Relaxed structures from a DFT study of an O vacancy holding one H in amorphous InGaZnO4 of low density (5.24 g/cm³)

They can include metastable forms and reference structures, such as a clean host or a free molecule. Learned potentials proposed many of the starting structures, and made any amorphous part.

A periodic cell (Ga24HIn24O95Zn24, charge -1), relaxed in HSE06:
168
Lattice="13.4297 0 0 0 13.4297 0 0 0 13.4297" pbc="T T T"
Zn 4.206 5.965 0.044
In 11.496 0.357 0.096
In 7.675 5.221 0.098
O 4.047 2.354 0.204
O 5.358 10.261 0.155
O 7.016 1.783 0.41
O 8.712 9.763 0.398
O 11.315 7.926 0.713
O 12.448 2.395 0.774
O 9.95 1.599 1.103
Ga 9.518 11.273 1.066
O 2.052 0.125 1.312
O 8.486 6.487 1.448
O 1.733 3.049 1.467
In 9.482 8.233 1.554
O 5.237 12.857 1.58
O 3.56 5.216 1.65
In 13.191 8.131 1.702
Ga 4.796 10.999 1.663
O 12.579 13.146 1.711
O 7.792 3.936 1.828
In 0.537 1.329 2.039
Ga 3.534 3.388 2.02
Ga 6.69 2.539 2.119
O 3.113 10.695 2.209
O 10.715 10.53 2.28
O 8.574 12.215 2.344
In 11.136 2.831 2.391
O 1.648 7.668 2.455
Zn 9.318 0.488 2.56
Zn 2.728 12.528 2.695
Zn 12.392 11.525 2.796
O 5.072 2.794 2.869
Zn 8.835 5.168 2.892
O 6.118 10.715 2.918
O 10.763 4.715 2.992
O 0.043 9.837 2.968
O 7.561 1.254 3.103
In 6.669 12.76 3.089
In 2.353 5.898 3.23
Zn 2.092 9.415 3.215
O 12.111 7.312 3.369
O 8.878 8.476 3.495
O 12.753 2.24 3.632
O 0.421 4.926 3.614
O 1.707 1.47 3.926
O 2.914 3.868 3.851
Ga 12.121 5.559 3.93
Zn 9.702 10.254 3.904
O 10.206 1.477 3.97
Ga 1.146 3.251 4.215
Ga 6.598 9.798 4.381
O 6.281 8.023 4.523
O 3.032 12.513 4.529
O 12.211 12.598 4.526
O 8.092 5.56 4.649
Ga 11.846 0.953 4.704
Ga 8.031 7.379 4.717
Zn 4.576 3.167 4.839
In 12.696 8.714 4.76
O 3.355 6.473 4.932
Zn 8.187 1.283 4.982
O 2.952 9.303 5.094
O 8.131 10.653 5.078
O 6.662 13.158 5.122
Ga 2.644 0.682 5.31
Zn 4.492 8.027 5.308
O 11.038 9.861 5.361
O 6.72 2.535 5.607
Zn 3.655 11.096 5.606
O 5.515 10.496 5.747
O 4.224 1.482 5.777
O 11.897 5.548 5.757
O 0.365 10.157 5.855
O 0.994 3.579 6.013
O 0.55 7.509 5.999
In 7.624 4.239 6.22
O 8.742 7.96 6.303
In 12.244 11.485 6.279
Ga 6.884 11.672 6.27
Ga 1.652 8.976 6.414
Ga 5.851 1.012 6.519
O 11.921 1.373 6.496
O 4.687 4.282 6.576
Ga 3.578 5.73 6.582
O 8.676 0.662 6.71
In 0.349 5.477 6.652
O 1.606 0.721 6.81
In 9.478 9.887 6.845
O 9.478 3.636 6.873
Zn 10.105 1.871 7.174
Zn 10.963 4.725 7.242
O 4.604 7.242 7.169
In 0.227 2.239 7.361
O 10.481 11.658 7.435
O 3.137 11.606 7.49
O 5.903 12.759 7.467
O 7.213 5.57 7.729
O 2.147 5.658 7.731
O 7.866 10.972 7.75
O 12.72 4.059 8.109
In 8.839 6.949 8.068
O 2.19 8.846 8.141
O 13.132 11.963 8.073
Zn 4.86 3.368 8.243
O 5.859 1.754 8.298
Ga 5.939 6.781 8.279
Ga 4.732 11.669 8.343
In 1.574 12.725 8.317
In 8.944 12.805 8.282
O 10.017 8.825 8.642
Zn 12.051 13.394 8.602
O 10.418 5.907 8.786
Zn 1.465 7.181 8.791
O 10.428 0.853 8.92
O 5.303 10.005 8.874
O 0.189 1.116 9.104
O 13.129 6.648 9.138
O 7.278 7.846 9.059
In 11.429 7.651 9.529
In 3.786 8.723 9.475
In 7.243 9.907 9.684
Ga 6.06 0.619 9.752
O 4.369 3.94 9.939
O 5.043 6.872 9.907
O 4.714 12.676 9.892
O 7.704 13.182 9.905
In 12.596 4.827 10.037
Zn 3.559 5.624 10.405
O 1.832 12.61 10.39
O 2.463 7.286 10.453
Zn 9.729 9.952 10.514
Zn 10.562 1.739 10.579
H 9.849 11.91 10.626
O 10.958 3.668 10.8
Zn 0.647 0.752 10.935
Zn 6.798 7.062 10.972
O 11.31 8.987 11.137
Ga 3.417 12.024 11.081
O 3.532 10.129 11.166
O 5.768 1.493 11.359
O 11.343 6.259 11.437
Ga 9.863 5.051 11.462
O 8.333 6.063 11.553
O 6.265 8.816 11.635
Ga 8.778 12.806 11.571
O 12.173 1.064 11.688
O 0.14 4.205 11.735
O 9.191 1.181 11.828
In 4.875 3.328 11.877
O 1.722 1.657 12.218
O 3.163 4.812 12.177
Zn 1.893 7.667 12.25
Zn 12.272 2.961 12.368
Ga 11.869 7.786 12.429
Ga 4.584 9.16 12.393
O 7.329 12.184 12.526
O 3.906 12.916 12.604
O 5.813 5.04 12.735
Zn 7.169 10.219 12.807
In 1.708 3.623 12.918
O 9.226 3.934 12.858
O 3.642 7.761 13.029
O 0.208 7.863 13.011
In 5.888 0.16 13.059
O 10.108 12.318 13.123
Ga 2.932 0.865 13.343
Ga 8.718 2.21 13.265

A periodic cell (Ga24HIn24O95Zn24, charge +1), relaxed in r2SCAN:
168
Lattice="13.4297 0 0 0 13.4297 0 0 0 13.4297" pbc="T T T"
In 11.412 0.352 0.002
O 4.103 2.08 0.118
Zn 4.202 5.922 0.066
O 8.803 9.746 0.067
In 7.666 5.28 0.224
O 5.264 10.155 0.198
O 6.945 1.907 0.438
O 12.41 2.358 0.738
O 11.359 7.846 0.729
Ga 9.476 11.299 0.901
O 9.888 1.514 1.084
O 1.91 0.022 1.298
O 1.769 2.962 1.456
O 8.509 6.57 1.553
In 9.572 8.308 1.586
O 3.517 5.192 1.669
In 13.232 8.102 1.698
Ga 4.712 10.94 1.688
O 5.048 12.836 1.689
O 12.402 13.107 1.651
In 0.456 1.273 2.04
O 7.816 3.959 1.958
Ga 3.483 3.385 2.126
O 10.66 10.452 2.057
Ga 6.676 2.576 2.184
In 11.078 2.822 2.332
O 3.049 10.712 2.283
O 8.596 12.119 2.324
O 1.662 7.696 2.525
Zn 9.315 0.418 2.585
Zn 12.374 11.494 2.722
Zn 2.818 12.617 2.691
O 6.15 10.678 2.845
O 5.03 2.747 2.902
O 13.422 9.848 2.941
O 10.779 4.713 2.962
Zn 8.89 5.211 2.955
O 7.538 1.189 3.065
In 6.592 12.741 3.096
In 2.399 5.942 3.305
Zn 2.044 9.453 3.284
O 12.051 7.321 3.352
O 8.742 8.657 3.459
O 12.714 2.255 3.607
O 0.447 4.95 3.646
Zn 9.618 10.475 3.741
O 1.716 1.47 3.895
O 2.912 3.887 3.923
Ga 12.126 5.562 3.897
O 10.133 1.492 3.972
Ga 1.126 3.236 4.199
Ga 6.624 9.775 4.322
O 12.204 12.67 4.427
O 3.142 12.575 4.526
O 6.301 8.016 4.623
Ga 11.792 1.004 4.708
O 8.177 5.617 4.717
Ga 8.07 7.436 4.698
In 12.638 8.739 4.737
Zn 8.166 1.278 4.948
Zn 4.565 3.156 4.899
O 3.446 6.521 4.992
O 2.934 9.327 5.131
O 11.003 10.024 5.14
O 8.104 10.734 5.062
O 6.616 13.148 5.143
Ga 2.63 0.701 5.325
Zn 4.509 8.128 5.415
O 6.666 2.529 5.52
Zn 3.64 11.116 5.594
O 11.898 5.528 5.722
O 5.498 10.455 5.707
O 0.345 10.183 5.81
O 4.183 1.511 5.905
O 0.99 3.535 6.003
O 0.522 7.524 5.958
In 7.525 4.234 6.18
In 12.26 11.562 6.176
O 8.874 7.992 6.284
Ga 6.835 11.63 6.278
Ga 1.607 8.991 6.42
Ga 5.862 0.992 6.533
O 11.82 1.426 6.51
In 0.397 5.475 6.544
O 4.778 4.323 6.598
Ga 3.645 5.767 6.64
O 1.477 0.646 6.744
In 9.498 9.971 6.663
O 8.533 0.801 6.757
O 9.396 3.762 7.005
Zn 10.014 1.963 7.208
Zn 11.012 4.71 7.205
O 4.593 7.335 7.319
O 10.441 11.799 7.278
In 0.186 2.249 7.368
O 3.15 11.585 7.492
O 5.962 12.727 7.536
O 7.132 5.566 7.717
O 2.149 5.661 7.701
O 7.91 10.917 7.773
In 8.837 6.729 7.881
O 12.731 4.14 8.106
O 13.042 11.926 8.065
O 2.121 8.855 8.151
O 10.864 9.23 8.219
In 8.88 12.833 8.222
O 5.921 1.732 8.313
Zn 4.963 3.383 8.26
In 1.52 12.668 8.283
Ga 6.013 6.883 8.355
Ga 4.739 11.629 8.366
H 11.207 10.094 8.508
Zn 11.972 13.408 8.523
O 10.529 6.082 8.707
Zn 1.45 7.146 8.784
O 10.336 0.839 8.926
O 5.399 9.982 8.86
O 7.515 7.872 9.04
O 0.105 1.099 9.077
In 3.81 8.705 9.372
O 13.179 6.783 9.462
In 11.418 7.771 9.577
In 7.37 9.941 9.701
Ga 6.035 0.566 9.76
O 4.697 12.646 9.91
O 4.513 3.983 9.951
O 5.197 6.927 10.005
O 7.707 12.999 9.995
In 12.56 4.884 10.058
Zn 3.68 5.629 10.435
O 2.564 7.224 10.389
O 1.786 12.6 10.357
Zn 10.473 1.783 10.551
O 10.887 3.681 10.786
Zn 0.586 0.733 10.883
Zn 6.905 7.136 11.021
O 3.523 10.085 11.095
Ga 3.36 11.975 11.062
O 5.833 1.458 11.349
O 11.155 8.929 11.294
O 11.319 6.209 11.469
Zn 9.448 9.784 11.503
O 12.076 1.056 11.609
Ga 9.854 5.043 11.587
O 6.334 8.938 11.594
O 8.346 6.103 11.68
Ga 8.439 13.024 11.746
O 9.057 1.319 11.82
O 0.105 4.214 11.754
In 4.919 3.288 11.899
O 1.565 1.637 12.23
O 3.208 4.728 12.18
Zn 1.912 7.589 12.159
Zn 12.265 2.931 12.326
Ga 4.575 9.116 12.313
Ga 11.921 7.669 12.456
O 3.769 12.818 12.622
O 7.124 12.319 12.785
O 9.948 12.287 12.813
In 1.677 3.622 12.922
O 5.82 4.97 12.859
O 3.67 7.689 12.95
Zn 7.019 10.346 12.889
O 9.288 3.995 13.036
O 0.263 7.787 12.993
In 5.616 0.347 13.206
Ga 2.755 0.775 13.31
Ga 8.659 2.294 13.332

A periodic cell (Ga24HIn24O95Zn24, charge +1), relaxed in HSE06:
168
Lattice="13.4297 0 0 0 13.4297 0 0 0 13.4297" pbc="T T T"
In 11.422 0.349 0.018
O 4.136 2.052 0.061
Zn 4.206 5.913 0.085
O 8.806 9.763 0.063
In 7.661 5.273 0.185
O 5.285 10.133 0.22
O 6.968 1.883 0.442
O 11.345 7.881 0.739
O 12.432 2.371 0.765
Ga 9.46 11.321 0.904
O 9.915 1.545 1.074
O 1.925 0.045 1.308
O 1.811 2.958 1.434
O 8.5 6.563 1.5
In 9.531 8.304 1.538
O 12.435 13.116 1.643
O 3.511 5.223 1.702
In 13.217 8.114 1.711
Ga 4.728 10.959 1.683
O 5.073 12.843 1.67
O 7.803 3.967 1.916
In 0.476 1.293 2.037
O 10.636 10.5 2.075
Ga 6.67 2.588 2.165
Ga 3.472 3.429 2.168
O 3.066 10.708 2.272
O 8.55 12.183 2.258
In 11.105 2.816 2.354
O 1.642 7.696 2.522
Zn 9.286 0.465 2.561
Zn 12.361 11.505 2.728
Zn 2.788 12.59 2.698
O 5.034 2.793 2.894
Zn 8.887 5.209 2.915
O 13.411 9.846 2.949
O 6.14 10.708 2.865
O 10.779 4.698 2.972
O 7.522 1.223 3.08
In 6.6 12.764 3.079
In 2.36 5.95 3.31
Zn 2.049 9.451 3.268
O 12.083 7.309 3.366
O 8.778 8.608 3.433
O 12.72 2.228 3.613
O 0.433 4.927 3.617
Zn 9.641 10.398 3.76
O 1.708 1.486 3.91
O 2.896 3.899 3.942
Ga 12.125 5.553 3.908
O 10.147 1.483 3.966
Ga 1.117 3.243 4.222
Ga 6.591 9.801 4.339
O 3.068 12.557 4.541
O 12.184 12.643 4.459
O 6.288 8.036 4.583
Ga 11.794 0.983 4.711
O 8.159 5.615 4.682
Ga 8.046 7.431 4.672
In 12.649 8.724 4.745
Zn 4.569 3.173 4.909
Zn 8.166 1.274 4.959
O 3.406 6.503 4.992
O 2.929 9.319 5.132
O 8.108 10.714 5.05
O 6.633 13.154 5.129
O 11.006 9.981 5.177
Ga 2.63 0.707 5.324
Zn 4.494 8.088 5.385
O 6.697 2.541 5.567
Zn 3.629 11.112 5.604
O 11.902 5.525 5.731
O 5.5 10.487 5.719
O 0.332 10.155 5.833
O 4.208 1.493 5.851
O 0.958 3.559 6.014
O 0.519 7.514 5.973
In 7.59 4.239 6.172
In 12.254 11.529 6.198
O 8.829 7.992 6.263
Ga 6.85 11.652 6.269
Ga 1.611 8.974 6.425
Ga 5.86 0.997 6.529
O 11.851 1.416 6.509
O 4.724 4.309 6.616
In 0.375 5.482 6.588
Ga 3.613 5.758 6.641
O 8.597 0.735 6.739
In 9.473 9.953 6.659
O 1.545 0.708 6.794
O 9.429 3.731 6.987
Zn 10.038 1.933 7.208
Zn 11.011 4.726 7.232
O 4.596 7.309 7.28
In 0.195 2.258 7.376
O 10.469 11.713 7.352
O 3.156 11.591 7.502
O 5.957 12.735 7.518
O 7.15 5.58 7.681
O 2.129 5.671 7.715
O 7.905 10.929 7.758
In 8.822 6.779 7.881
O 13.086 11.969 8.032
O 12.729 4.137 8.13
O 2.145 8.845 8.151
In 8.919 12.81 8.231
O 5.913 1.724 8.309
Zn 4.943 3.368 8.269
Ga 5.998 6.867 8.326
O 10.733 9.167 8.279
In 1.55 12.69 8.279
Ga 4.75 11.635 8.358
H 11.043 10.046 8.544
Zn 12.01 13.425 8.535
O 10.479 6.087 8.712
Zn 1.45 7.159 8.814
O 10.357 0.823 8.938
O 5.387 9.987 8.87
O 7.48 7.879 9.022
O 0.113 1.134 9.092
O 13.156 6.754 9.42
In 3.808 8.714 9.396
In 11.408 7.736 9.599
In 7.357 9.941 9.684
Ga 6.053 0.564 9.752
O 4.713 12.644 9.905
O 4.496 3.978 9.96
O 5.18 6.926 9.971
O 7.734 13.012 9.978
In 12.587 4.867 10.078
O 1.805 12.601 10.343
O 2.558 7.243 10.414
Zn 3.676 5.634 10.454
Zn 10.488 1.783 10.559
O 10.906 3.691 10.789
Zn 0.601 0.728 10.888
Zn 6.897 7.144 10.992
O 3.534 10.085 11.11
Ga 3.374 11.975 11.055
O 5.863 1.464 11.332
O 11.166 8.922 11.291
O 11.326 6.218 11.476
Zn 9.466 9.798 11.493
O 12.082 1.061 11.64
Ga 9.856 5.049 11.564
O 8.339 6.093 11.642
O 6.323 8.932 11.589
Ga 8.445 13.036 11.736
O 9.063 1.323 11.819
O 0.12 4.207 11.767
In 4.926 3.281 11.883
O 1.578 1.627 12.238
O 3.213 4.724 12.196
Zn 1.915 7.619 12.193
Ga 4.581 9.115 12.333
Zn 12.273 2.933 12.352
Ga 11.917 7.681 12.473
O 3.779 12.808 12.616
O 7.117 12.321 12.74
O 9.952 12.302 12.816
In 1.7 3.602 12.908
O 5.816 4.958 12.851
Zn 7.016 10.354 12.867
O 9.271 4 12.999
O 3.678 7.689 12.963
O 0.251 7.806 13.015
In 5.627 0.351 13.181
Ga 2.776 0.767 13.311
Ga 8.667 2.3 13.326

A periodic cell (Ga24HIn24O95Zn24, charge +1), relaxed in r2SCAN:
168
Lattice="13.4297 0 0 0 13.4297 0 0 0 13.4297" pbc="T T T"
Zn 4.242 6.032 0.041
In 11.565 0.422 0.116
O 4.092 2.352 0.214
O 8.84 9.725 0.16
O 5.361 10.277 0.201
O 6.982 1.808 0.354
O 12.455 2.425 0.766
O 11.338 7.792 0.783
O 9.927 1.645 1.015
Ga 9.532 11.235 1.082
O 2.001 0.121 1.288
O 1.761 3.035 1.48
O 8.455 6.548 1.492
O 7.973 3.872 1.63
O 3.547 5.232 1.601
In 9.561 8.247 1.639
O 5.181 12.875 1.606
Ga 4.783 11 1.721
In 13.209 8.1 1.751
O 12.528 13.148 1.766
Ga 3.562 3.409 2.01
In 0.526 1.346 2.081
Ga 6.735 2.593 2.067
O 3.081 10.697 2.198
O 8.508 12.239 2.216
O 10.665 10.43 2.278
In 11.103 2.852 2.382
Zn 9.273 0.515 2.468
O 1.669 7.704 2.502
Zn 2.716 12.541 2.662
Zn 8.813 5.151 2.849
Zn 12.404 11.505 2.818
O 5.148 2.923 2.853
O 10.726 4.724 3.039
O 0.025 9.847 2.98
O 6.094 10.764 3.004
O 7.547 1.281 3.081
In 6.622 12.812 3.122
In 2.345 5.906 3.218
Zn 2.082 9.453 3.256
O 12.078 7.306 3.41
O 8.77 8.549 3.5
O 12.706 2.252 3.638
O 0.391 4.934 3.616
O 2.925 3.885 3.831
O 1.681 1.503 3.94
O 10.144 1.442 3.951
Ga 12.09 5.556 3.99
Zn 9.707 10.245 3.968
Ga 1.151 3.292 4.231
O 7.963 5.54 4.548
O 6.217 8.077 4.518
Ga 6.591 9.848 4.477
O 3.06 12.533 4.489
O 12.177 12.592 4.505
Ga 11.81 0.947 4.691
Ga 7.939 7.363 4.666
Zn 4.58 3.211 4.807
In 12.728 8.691 4.794
O 3.291 6.515 4.944
Zn 8.247 1.3 4.975
O 2.986 9.355 5.102
O 8.156 10.68 5.169
O 6.702 13.174 5.174
Ga 2.652 0.695 5.286
Zn 4.458 8.036 5.283
O 11.053 9.809 5.34
O 6.749 2.513 5.598
Zn 3.694 11.141 5.587
O 4.246 1.497 5.695
O 11.858 5.585 5.83
O 0.421 10.192 5.827
O 5.554 10.575 5.878
O 1.039 3.653 6.029
O 0.603 7.537 6.036
In 7.558 4.274 6.178
O 8.631 7.876 6.279
In 12.29 11.479 6.261
Ga 1.696 9.023 6.434
Ga 6.961 11.72 6.377
Ga 5.853 1.027 6.476
O 11.901 1.407 6.479
O 4.689 4.377 6.486
Ga 3.517 5.795 6.595
In 0.332 5.534 6.723
O 1.628 0.74 6.795
O 8.663 0.703 6.768
In 9.492 9.771 6.843
O 9.437 3.713 6.86
Zn 10.097 1.962 7.161
O 4.555 7.313 7.183
In 0.246 2.27 7.324
Zn 10.957 4.7 7.322
O 10.525 11.544 7.331
O 3.186 11.647 7.467
O 6.005 12.842 7.603
O 7.124 5.514 7.766
O 2.152 5.702 7.829
O 7.931 10.984 7.901
O 12.697 4.068 8.107
In 8.809 6.84 8.059
O 13.129 12.043 8.065
O 5.664 1.877 8.225
Zn 4.812 3.595 8.178
O 2.17 8.922 8.185
In 9.164 12.77 8.203
Ga 5.9 6.805 8.266
Ga 4.786 11.648 8.316
In 1.599 12.744 8.314
O 10.005 8.581 8.493
Zn 12.113 0.084 8.598
Zn 1.369 7.284 8.814
O 10.457 0.945 8.875
O 13.025 6.668 9.018
O 5.351 10.038 8.967
O 0.235 1.201 9.106
O 10.208 5.716 9.121
O 7.257 7.81 9.055
In 3.79 8.726 9.484
Ga 5.358 0.914 9.688
In 11.336 7.643 9.653
In 7.328 9.783 9.736
O 4.32 3.93 9.925
O 4.99 6.858 9.903
O 4.56 12.718 9.858
In 12.674 4.825 10.046
Zn 3.463 5.621 10.341
H 9.334 11.255 10.286
O 9.344 12.23 10.271
O 1.752 12.627 10.41
O 2.404 7.292 10.457
Zn 10.558 1.754 10.581
O 11.041 3.629 10.799
Zn 0.63 0.805 10.941
Zn 6.667 6.98 11.033
Ga 9.83 5.125 11.091
Ga 3.305 12.006 11.117
O 3.493 10.146 11.188
O 5.689 1.555 11.323
O 11.441 6.186 11.418
O 11.173 8.863 11.362
O 8.456 6.377 11.531
O 6.224 8.824 11.641
Zn 9.352 9.364 11.576
O 12.16 1.071 11.676
O 9.079 1.24 11.769
O 0.17 4.26 11.779
In 4.883 3.449 11.911
Ga 8.853 12.88 11.946
O 1.732 1.719 12.194
O 3.199 4.857 12.178
Zn 1.901 7.627 12.273
Zn 12.248 3.026 12.361
Ga 4.551 9.198 12.418
O 7.23 12.236 12.445
O 9.058 3.992 12.492
Ga 11.923 7.608 12.515
O 5.885 5.239 12.607
O 3.86 12.948 12.588
Zn 7.098 10.272 12.806
In 1.719 3.681 12.955
In 5.798 0.218 13.094
O 0.243 7.773 13.074
O 3.627 7.799 13.065
O 10.165 12.3 13.142
Ga 8.671 2.357 13.22
Ga 2.89 0.908 13.347
In 7.793 5.377 13.411

A periodic cell (Ga24HIn24O95Zn24, charge +1), relaxed in HSE06:
168
Lattice="13.4297 0 0 0 13.4297 0 0 0 13.4297" pbc="T T T"
In 11.564 0.429 0.125
Zn 4.232 6.023 0.061
O 8.844 9.752 0.146
O 4.106 2.33 0.218
O 5.368 10.242 0.227
O 6.992 1.798 0.372
O 12.455 2.424 0.777
O 11.324 7.83 0.781
O 9.941 1.657 1.029
Ga 9.529 11.258 1.08
O 2.006 0.127 1.302
O 8.445 6.538 1.449
O 1.77 3.015 1.452
O 7.973 3.86 1.616
O 3.519 5.233 1.614
In 9.52 8.243 1.588
O 5.19 12.865 1.614
Ga 4.795 10.996 1.731
O 12.547 13.149 1.747
In 13.196 8.108 1.752
Ga 3.554 3.414 2.009
In 0.529 1.345 2.08
Ga 6.729 2.597 2.071
O 3.097 10.692 2.208
O 8.495 12.268 2.191
O 10.657 10.469 2.278
In 11.12 2.844 2.394
Zn 9.258 0.541 2.475
O 1.649 7.689 2.493
Zn 2.705 12.524 2.672
O 5.149 2.957 2.848
Zn 8.818 5.152 2.822
Zn 12.394 11.51 2.816
O 10.733 4.711 3.033
O 0.018 9.838 2.979
O 6.102 10.77 3.014
O 7.531 1.29 3.096
In 6.632 12.813 3.118
In 2.319 5.896 3.212
Zn 2.082 9.436 3.241
O 12.104 7.294 3.412
O 8.799 8.51 3.471
O 12.708 2.234 3.635
O 0.384 4.915 3.607
O 2.904 3.873 3.82
O 10.156 1.439 3.959
O 1.665 1.495 3.953
Ga 12.09 5.548 3.985
Zn 9.717 10.201 3.963
Ga 1.141 3.281 4.234
O 7.982 5.536 4.541
O 6.235 8.081 4.511
Ga 6.585 9.853 4.486
O 3.011 12.518 4.509
O 12.181 12.589 4.521
Ga 11.814 0.942 4.702
Ga 7.953 7.359 4.659
Zn 4.555 3.218 4.805
In 12.728 8.68 4.791
O 3.283 6.491 4.921
Zn 8.248 1.282 4.991
O 2.983 9.336 5.102
Zn 4.458 8.006 5.25
O 8.162 10.655 5.167
O 6.721 13.169 5.167
Ga 2.652 0.694 5.29
O 11.06 9.791 5.341
O 4.27 1.473 5.642
Zn 3.68 11.128 5.595
O 6.786 2.507 5.656
O 11.867 5.571 5.824
O 0.411 10.162 5.834
O 5.557 10.588 5.874
O 1.021 3.65 6.026
O 0.592 7.523 6.033
In 7.613 4.27 6.173
O 8.659 7.868 6.266
In 12.299 11.459 6.257
Ga 1.694 8.998 6.429
Ga 6.975 11.721 6.368
Ga 5.848 1.024 6.475
O 11.93 1.418 6.484
O 4.64 4.35 6.497
Ga 3.506 5.787 6.579
In 0.332 5.525 6.709
O 8.722 0.649 6.758
O 1.691 0.789 6.837
In 9.505 9.76 6.841
O 9.463 3.699 6.882
O 4.567 7.283 7.141
Zn 10.111 1.94 7.175
In 0.263 2.28 7.337
Zn 10.976 4.702 7.334
O 10.559 11.5 7.359
O 3.189 11.651 7.478
O 6.01 12.838 7.586
O 7.139 5.534 7.725
O 2.136 5.707 7.803
O 7.946 10.983 7.883
O 13.161 12.068 8.023
O 12.721 4.087 8.124
In 8.813 6.85 8.05
O 5.613 1.85 8.232
Zn 4.778 3.571 8.189
Ga 5.902 6.806 8.235
O 2.187 8.898 8.173
In 9.206 12.742 8.201
Ga 4.793 11.658 8.309
In 1.617 12.757 8.31
O 10.013 8.57 8.485
Zn 12.142 0.094 8.588
Zn 1.379 7.268 8.824
O 10.473 0.919 8.891
O 7.255 7.825 9.02
O 5.34 10.044 8.962
O 0.245 1.216 9.11
O 10.205 5.736 9.114
O 13.028 6.684 9.079
In 3.781 8.744 9.493
Ga 5.35 0.912 9.711
In 11.332 7.645 9.655
In 7.314 9.792 9.702
O 4.339 3.948 9.946
O 4.999 6.886 9.873
O 4.57 12.712 9.861
In 12.664 4.837 10.06
H 9.116 11.3 10.307
O 9.232 12.264 10.277
Zn 3.496 5.641 10.377
O 1.765 12.627 10.397
O 2.421 7.31 10.465
Zn 10.553 1.757 10.588
O 11.033 3.642 10.789
Zn 0.633 0.803 10.944
Zn 6.694 7.037 10.977
Ga 9.826 5.126 11.096
Ga 3.311 12.01 11.119
O 3.503 10.149 11.198
O 5.684 1.56 11.333
O 11.188 8.871 11.349
O 11.416 6.2 11.431
O 8.414 6.329 11.506
Zn 9.39 9.439 11.549
O 6.229 8.855 11.625
O 12.157 1.079 11.695
O 9.08 1.276 11.795
O 0.157 4.261 11.783
In 4.867 3.439 11.924
Ga 8.828 12.926 11.967
O 1.744 1.719 12.189
O 3.187 4.841 12.192
Zn 1.895 7.659 12.278
Zn 12.232 3.033 12.37
Ga 4.561 9.194 12.423
O 9.086 4.006 12.519
Ga 11.915 7.623 12.519
O 7.217 12.266 12.473
O 3.859 12.957 12.587
O 5.859 5.178 12.667
Zn 7.089 10.302 12.807
In 1.705 3.672 12.941
In 5.784 0.239 13.114
O 0.23 7.79 13.081
O 3.635 7.794 13.053
O 10.153 12.326 13.138
Ga 8.675 2.383 13.256
Ga 2.885 0.91 13.357
In 7.771 5.361 13.391
